Relaxed structures from a DFT study of an interstitial N2 molecule in amorphous In-Zn oxide (In:Zn = 2:1)

They can include metastable forms and reference structures, such as a clean host or a free molecule. Learned potentials proposed many of the starting structures, and made any amorphous part.

A periodic cell (In48N2O96Zn24), relaxed in r2SCAN:
170
Lattice="13.0018 0 0 0 13.0018 0 0 0 13.0018" pbc="T T T"
O 4.364 11.293 0.001
O 6.765 12.908 0.032
O 3.934 4.033 0.057
O 6.766 5.198 0.079
In 8.806 4.687 0.256
O 4.613 7.408 0.308
Zn 2.659 2.725 0.596
Zn 12.518 3.887 0.632
O 7.709 2.819 0.949
O 2.184 6.188 0.988
In 5.656 3.393 1.117
Zn 0.293 6.694 1.228
O 4.306 1.653 1.306
Zn 5.961 6.42 1.318
N 9.903 7.995 1.344
O 9.759 12.255 1.291
In 2.899 8.239 1.408
O 11.945 10.354 1.544
O 10.921 3.133 1.569
In 10.786 1.085 1.821
N 10.73 7.452 1.815
O 0.011 0.884 1.859
In 7.692 12.577 1.879
O 4.712 9.52 1.954
O 12.784 5.107 2.122
Zn 4.539 11.428 2.063
O 9.193 5.109 2.276
Zn 10.091 10.67 2.331
O 4.965 4.992 2.497
O 0.982 8.1 2.514
O 2.297 3.145 2.604
O 6.962 7.434 2.567
O 2.959 12.35 2.598
In 2.876 5.22 2.691
O 8.77 1.126 2.863
Zn 0.582 2.321 3.071
In 8.35 3.181 3.053
O 5.917 12.412 3.056
In 3.306 1.335 3.198
In 11.129 4.557 3.249
O 3.534 7.29 3.178
In 12.485 9.334 3.241
O 6.279 2.86 3.283
Zn 12.922 12.689 3.437
O 8.39 11.312 3.477
In 5.343 8.283 3.596
In 8.584 6.655 3.671
O 10.482 9.392 3.672
O 11.259 0.559 3.962
Zn 6.006 1.181 4.139
O 0.452 11.004 4.082
O 1.434 0.811 4.387
O 12.656 3.355 4.403
In 5.749 4.602 4.428
O 9.903 3.22 4.481
O 7.78 4.86 4.542
In 1.938 7.838 4.497
O 3.027 9.654 4.518
In 2.497 11.653 4.481
In 9.301 12.877 4.57
O 10.483 6.007 4.712
O 2.328 5.629 4.761
In 6.581 11.367 4.933
O 4.301 1.565 4.976
O 5.52 6.729 5.126
O 8.468 8.138 5.055
O 12.963 8.382 5.153
O 7.292 0.433 5.336
O 5.825 9.389 5.349
Zn 9.52 9.76 5.307
In 11.354 2.155 5.641
In 0.854 4.499 5.645
O 4.492 11.803 5.673
Zn 11.445 7.236 5.895
O 11.083 10.964 6.018
In 9.255 4.563 6.084
In 0.061 10.36 6.141
O 8.248 10.996 6.182
O 9.826 0.892 6.324
O 5.045 4.341 6.35
In 3.955 6.147 6.448
In 6.97 7.742 6.37
In 3.979 9.832 6.384
In 1.442 0.851 6.532
O 2.807 7.928 6.528
O 1.677 11.725 6.477
Zn 4.442 0.539 6.627
O 1.706 2.952 6.606
O 12.992 6.027 6.755
O 11.06 3.834 6.966
O 12.428 0.955 7.198
O 8.027 5.994 7.163
In 7.9 1.074 7.262
O 8.062 3.2 7.442
O 10.575 7.801 7.518
In 10.864 12.397 7.458
O 5.946 0.441 7.909
In 1.204 7.384 7.877
O 0.346 9.282 7.872
O 2.994 1.055 8.011
In 6.402 4.706 7.961
O 2.654 5.489 8.034
O 5.315 6.873 8.14
O 7.717 8.754 8.059
Zn 8.075 10.755 8.085
O 4.648 10.154 8.314
In 2.735 3.338 8.371
In 12.089 4.993 8.41
O 8.952 12.515 8.378
In 8.948 6.993 8.831
O 4.888 3.481 8.949
Zn 12.514 1.875 9.016
In 11.591 8.935 8.991
O 11.475 11.172 9.032
Zn 5.443 11.827 9.027
O 0.444 3.588 9.166
O 10.279 5.277 9.425
In 9.028 3.54 9.498
O 2.421 8.074 9.497
In 6.162 8.817 9.467
In 5.736 1.723 9.606
In 3.732 6.46 9.61
O 12.758 6.771 9.551
O 10.67 2.046 9.688
O 7.519 4.966 9.701
Zn 3.281 9.796 9.708
O 7.798 1.767 9.838
O 6.972 10.868 9.786
Zn 9.469 0.525 9.891
In 2.597 0.603 10.106
In 0.189 11.449 10.1
O 0.463 0.576 10.174
O 2.307 11.355 10.222
O 10.203 8.014 10.264
O 4.676 0.058 10.396
O 2.743 2.76 10.429
O 7.467 7.596 10.588
O 12.928 9.397 10.677
O 4.657 8.992 10.87
O 4.862 5.564 10.993
Zn 4.374 3.663 11.138
Zn 1.075 3.995 11.052
O 2.101 5.771 11.112
In 1.109 7.643 11.148
Zn 6.755 5.88 11.231
In 11.193 6.249 11.203
O 8.866 12.874 11.543
Zn 11.042 2.626 11.608
Zn 7.499 11.483 11.6
O 9.193 3.298 11.717
O 5.711 2.225 11.775
O 12.043 4.364 11.758
In 8.895 8.544 11.865
In 7.801 1.691 12.123
O 10.284 10.139 12.17
O 2.531 0.349 12.329
O 0.26 11.624 12.292
O 9.466 6.468 12.372
In 2.36 11.16 12.394
Zn 3.529 5.885 12.546
Zn 10.367 12.057 12.454
In 4.725 0.403 12.61
O 11.296 0.924 12.583
O 12.513 7.421 12.59
O 7.377 9.832 12.641
In 0.395 0.729 12.696
O 1.942 9.127 12.745
In 12.268 9.645 12.68
O 0.935 2.8 12.776
In 5.377 9.326 12.819

A periodic cell (In48N2O96Zn24), relaxed in HSE06:
170
Lattice="13.0018 0 0 0 13.0018 0 0 0 13.0018" pbc="T T T"
O 4.348 11.299 0.015
O 6.757 12.91 0.047
O 3.943 4.026 0.069
O 6.762 5.217 0.061
In 8.778 4.715 0.239
O 4.613 7.418 0.307
Zn 2.646 2.746 0.615
Zn 12.507 3.895 0.631
O 7.67 2.836 0.94
O 2.198 6.183 1.022
In 5.637 3.386 1.145
Zn 0.305 6.711 1.239
O 4.293 1.646 1.319
Zn 5.955 6.418 1.31
O 9.771 12.27 1.301
N 9.842 8.026 1.374
In 2.911 8.232 1.414
O 11.953 10.316 1.519
O 10.945 3.115 1.605
In 10.811 1.082 1.819
N 10.68 7.481 1.805
O 0.027 0.883 1.868
In 7.704 12.584 1.877
O 4.716 9.515 1.956
O 12.745 5.13 2.109
Zn 4.536 11.427 2.079
O 9.186 5.093 2.26
Zn 10.119 10.681 2.328
O 4.962 4.985 2.517
O 1.008 8.115 2.52
O 2.295 3.153 2.62
O 6.963 7.403 2.581
In 2.886 5.225 2.714
O 2.976 12.351 2.663
O 8.77 1.144 2.833
In 8.357 3.187 3.034
Zn 0.573 2.333 3.095
O 5.945 12.396 3.057
In 3.285 1.338 3.211
O 3.546 7.302 3.192
In 12.517 9.349 3.231
O 6.3 2.876 3.299
In 11.127 4.554 3.252
O 8.419 11.344 3.481
Zn 12.936 12.708 3.468
In 5.361 8.272 3.585
In 8.593 6.638 3.667
O 10.527 9.419 3.675
O 11.258 0.576 3.953
Zn 6.008 1.182 4.128
O 0.459 11.009 4.086
O 1.426 0.836 4.404
O 12.65 3.376 4.429
In 5.772 4.619 4.431
O 9.89 3.225 4.481
O 7.791 4.872 4.547
In 1.95 7.837 4.506
In 2.5 11.651 4.523
In 9.297 12.929 4.54
O 3.006 9.658 4.567
O 10.481 5.998 4.702
O 2.319 5.63 4.755
In 6.594 11.376 4.929
O 4.304 1.538 4.964
O 8.497 8.127 5.035
O 5.534 6.743 5.144
O 12.981 8.379 5.139
O 7.3 0.439 5.328
O 5.846 9.39 5.309
Zn 9.522 9.784 5.281
In 11.338 2.179 5.651
In 0.871 4.501 5.659
O 4.504 11.784 5.691
Zn 11.46 7.228 5.883
O 11.103 10.956 6.04
In 9.242 4.557 6.09
In 0.064 10.346 6.137
O 8.233 10.987 6.178
O 9.829 0.886 6.305
O 5.068 4.359 6.339
In 7.008 7.739 6.343
In 4.027 9.803 6.373
In 1.418 0.864 6.543
In 3.98 6.151 6.472
O 2.822 7.905 6.533
O 1.632 11.754 6.473
Zn 4.444 0.53 6.631
O 1.701 2.956 6.624
O 12.999 6.011 6.769
O 11.035 3.849 6.97
O 12.408 0.975 7.192
In 7.905 1.072 7.244
O 8.03 5.989 7.183
O 8.061 3.185 7.445
In 10.873 12.399 7.444
O 10.597 7.806 7.516
O 0.352 9.249 7.85
O 5.962 0.439 7.91
In 1.213 7.368 7.876
O 2.979 1.045 8.003
In 6.397 4.694 7.969
O 2.659 5.468 8.029
O 7.699 8.745 8.037
Zn 8.073 10.764 8.075
O 5.297 6.837 8.167
O 4.654 10.135 8.302
In 2.744 3.323 8.37
In 12.069 4.997 8.414
O 8.972 12.533 8.362
In 8.982 7.026 8.799
O 4.881 3.446 8.926
Zn 12.497 1.877 9.025
In 11.614 8.939 8.982
O 11.513 11.171 9.006
Zn 5.44 11.819 9.028
O 0.41 3.597 9.17
O 10.258 5.289 9.426
In 9.017 3.54 9.512
O 2.42 8.051 9.501
In 6.174 8.812 9.464
In 5.737 1.712 9.601
In 3.711 6.431 9.608
O 12.755 6.766 9.555
O 10.65 2.056 9.7
O 7.467 4.881 9.718
Zn 3.285 9.775 9.693
O 6.981 10.864 9.767
Zn 9.435 0.536 9.894
O 7.784 1.772 9.866
O 0.474 0.566 10.148
In 2.595 0.601 10.102
In 0.196 11.458 10.103
O 2.305 11.339 10.217
O 10.217 8.028 10.25
O 4.666 0.058 10.386
O 2.733 2.757 10.413
O 7.494 7.572 10.535
O 12.935 9.403 10.673
O 4.685 9.018 10.862
Zn 1.057 3.998 11.046
O 4.835 5.551 10.991
Zn 4.366 3.647 11.145
O 2.088 5.78 11.129
In 1.106 7.648 11.148
Zn 6.731 5.875 11.2
In 11.193 6.255 11.2
Zn 11.025 2.627 11.618
Zn 7.5 11.475 11.596
O 8.851 12.886 11.556
O 9.179 3.299 11.741
O 5.688 2.198 11.765
O 12.026 4.374 11.764
In 8.889 8.534 11.835
In 7.775 1.701 12.128
O 10.261 10.14 12.16
O 2.527 0.333 12.318
O 0.267 11.621 12.285
O 9.477 6.485 12.369
In 2.359 11.146 12.372
Zn 10.353 12.067 12.46
In 4.714 0.401 12.614
O 11.319 0.925 12.589
Zn 3.523 5.878 12.556
O 12.519 7.433 12.585
O 7.356 9.799 12.595
In 0.407 0.721 12.717
O 1.99 9.116 12.734
In 12.236 9.642 12.65
O 0.928 2.793 12.778
In 5.356 9.336 12.817
